Relaxed crystal structures

FeNbTe2 (Pmna), relaxed in PBEsol:
{"group": "Pmna", "cell": {"a": 7.828, "b": 7.322, "c": 6.219}, "sites": [["Nb", "4e", 0.205, 0, 0], ["Fe", "4h", 0, 0.1121, 0.3563], ["Te", "4g", 0.25, 0.3198, 0.25], ["Te", "4h", 0, 0.2287, 0.7484]]}

CoNbTe2 (P21/c), relaxed in r2SCAN+rVV10:
{"group": "P2_1/c", "cell": {"a": 7.364, "b": 6.291, "c": 7.877, "beta": 91.42}, "sites": [["Co", "4e", 0.1116, 0.1487, 0.4987], ["Nb", "4e", 0.0145, 0.5173, 0.7019], ["Te", "4e", 0.224, 0.7559, 0.4777], ["Te", "4e", 0.316, 0.2485, 0.7506]]}

FeNbTe2 (P3m1), relaxed in r2SCAN+rVV10:
{"group": "P3m1", "cell": {"a": 4.078, "c": 6.807}, "sites": [["Fe", "1a", 0, 0, 0], ["Nb", "1b", "1/3", "2/3", 0.1411], ["Te", "1a", 0, 0, 0.3825], ["Te", "1c", "2/3", "1/3", 0.8585]]}

Co2FeNb3Te6 (P31m), relaxed in r2SCAN+rVV10:
{"group": "P31m", "cell": {"a": 6.954, "c": 6.857}, "sites": [["Fe", "1a", 0, 0, 0], ["Co", "2b", "1/3", "2/3", 0.02], ["Nb", "3c", 0.3327, 0, 0.143], ["Te", "1a", 0, 0, 0.3814], ["Te", "2b", "1/3", "2/3", 0.3863], ["Te", "3c", 0.6604, 0, 0.8547]]}

GeNb4Te8 (Imm2), relaxed in r2SCAN:
{"group": "Imm2", "cell": {"a": 7.86, "b": 8.111, "c": 11.251}, "sites": [["Ge", "2a", 0, 0, 0], ["Nb", "4c", 0.1823, 0, 0.4168], ["Nb", "4d", 0, 0.2146, 0.6068], ["Te", "4c", 0.2594, 0, 0.6533], ["Te", "4c", 0.2672, 0, 0.1486], ["Te", "4d", 0, 0.28, 0.3728], ["Te", "4d", 0, 0.283, 0.8737]]}

Nb2VTe4 (P21/m), relaxed in r2SCAN+rVV10:
{"group": "P2_1/m", "cell": {"a": 10.618, "b": 3.709, "c": 10.744, "beta": 121.01}, "sites": [["V", "2e", 0.4863, 0.25, 0.1149], ["Nb", "2e", 0.8938, 0.25, 0.3862], ["Nb", "2e", 0.6155, 0.25, 0.5129], ["Te", "2e", 0.3383, 0.25, 0.6672], ["Te", "2e", 0.3303, 0.25, 0.2704], ["Te", "2e", 0.7098, 0.25, 0.062], ["Te", "2e", 0.9435, 0.25, 0.6676]]}

TiNb3Te6 (P6322), relaxed in r2SCAN+rVV10:
{"group": "P6_322", "cell": {"a": 6.471, "c": 13.874}, "sites": [["Ti", "2c", "1/3", "2/3", 0.25], ["Nb", "2a", 0, 0, 0], ["Nb", "4f", "1/3", "2/3", 0.0017], ["Te", "12i", 0.3343, 0.0073, 0.1288]]}

TiNb4Te8 (P63/mmc), relaxed in r2SCAN:
{"group": "P6_3/mmc", "cell": {"a": 7.488, "c": 13.999}, "sites": [["Ti", "2a", 0, 0, 0], ["Nb", "2b", 0, 0, 0.25], ["Nb", "6h", 0.4898, -0.0204, 0.25], ["Te", "4f", "1/3", "2/3", 0.1154], ["Te", "12k", 0.8316, 0.6632, 0.124]]}

Ti2TaNb7Te16 (P-6m2), relaxed in r2SCAN+rVV10:
{"group": "P-6m2", "cell": {"a": 7.446, "c": 13.868}, "sites": [["Ti", "2g", 0, 0, 0.2504], ["Ta", "1a", 0, 0, 0], ["Nb", "1b", 0, 0, 0.5], ["Nb", "3j", 0.4876, 0.5124, 0], ["Nb", "3k", 0.5106, 0.4894, 0.5], ["Te", "2h", "1/3", "2/3", 0.1383], ["Te", "2i", "2/3", "1/3", 0.3632], ["Te", "6n", 0.8314, 0.1686, 0.1266], ["Te", "6n", 0.1689, 0.8311, 0.3729]]}

Ti2Nb7MoTe16 (P-6m2), relaxed in r2SCAN:
{"group": "P-6m2", "cell": {"a": 7.462, "c": 14.049}, "sites": [["Ti", "2g", 0, 0, 0.2512], ["Mo", "1a", 0, 0, 0], ["Nb", "1b", 0, 0, 0.5], ["Nb", "3j", 0.4919, 0.5081, 0], ["Nb", "3k", 0.5104, 0.4896, 0.5], ["Te", "2h", "1/3", "2/3", 0.1334], ["Te", "2i", "2/3", "1/3", 0.3649], ["Te", "6n", 0.8338, 0.1662, 0.1239], ["Te", "6n", 0.1686, 0.8314, 0.3743]]}

Ti2Nb7MoTe12S4 (P-6m2), relaxed in r2SCAN:
{"group": "P-6m2", "cell": {"a": 7.303, "c": 14.055}, "sites": [["Ti", "2g", 0, 0, 0.2513], ["Mo", "1a", 0, 0, 0], ["Nb", "1b", 0, 0, 0.5], ["Nb", "3j", 0.4817, 0.5183, 0], ["Nb", "3k", 0.5205, 0.4795, 0.5], ["S", "2h", "1/3", "2/3", 0.113], ["S", "2i", "2/3", "1/3", 0.3861], ["Te", "6n", 0.8318, 0.1682, 0.1243], ["Te", "6n", 0.1705, 0.8295, 0.3735]]}

TiNb4Te8 (P63/mmc), relaxed in r2SCAN+rVV10:
{"group": "P6_3/mmc", "cell": {"a": 7.45, "c": 13.854}, "sites": [["Ti", "2a", 0, 0, 0], ["Nb", "2b", 0, 0, 0.25], ["Nb", "6h", 0.4897, 0.9794, 0.25], ["Te", "4f", "1/3", "2/3", 0.1133], ["Te", "12k", 0.8311, 0.6622, 0.1227]]}
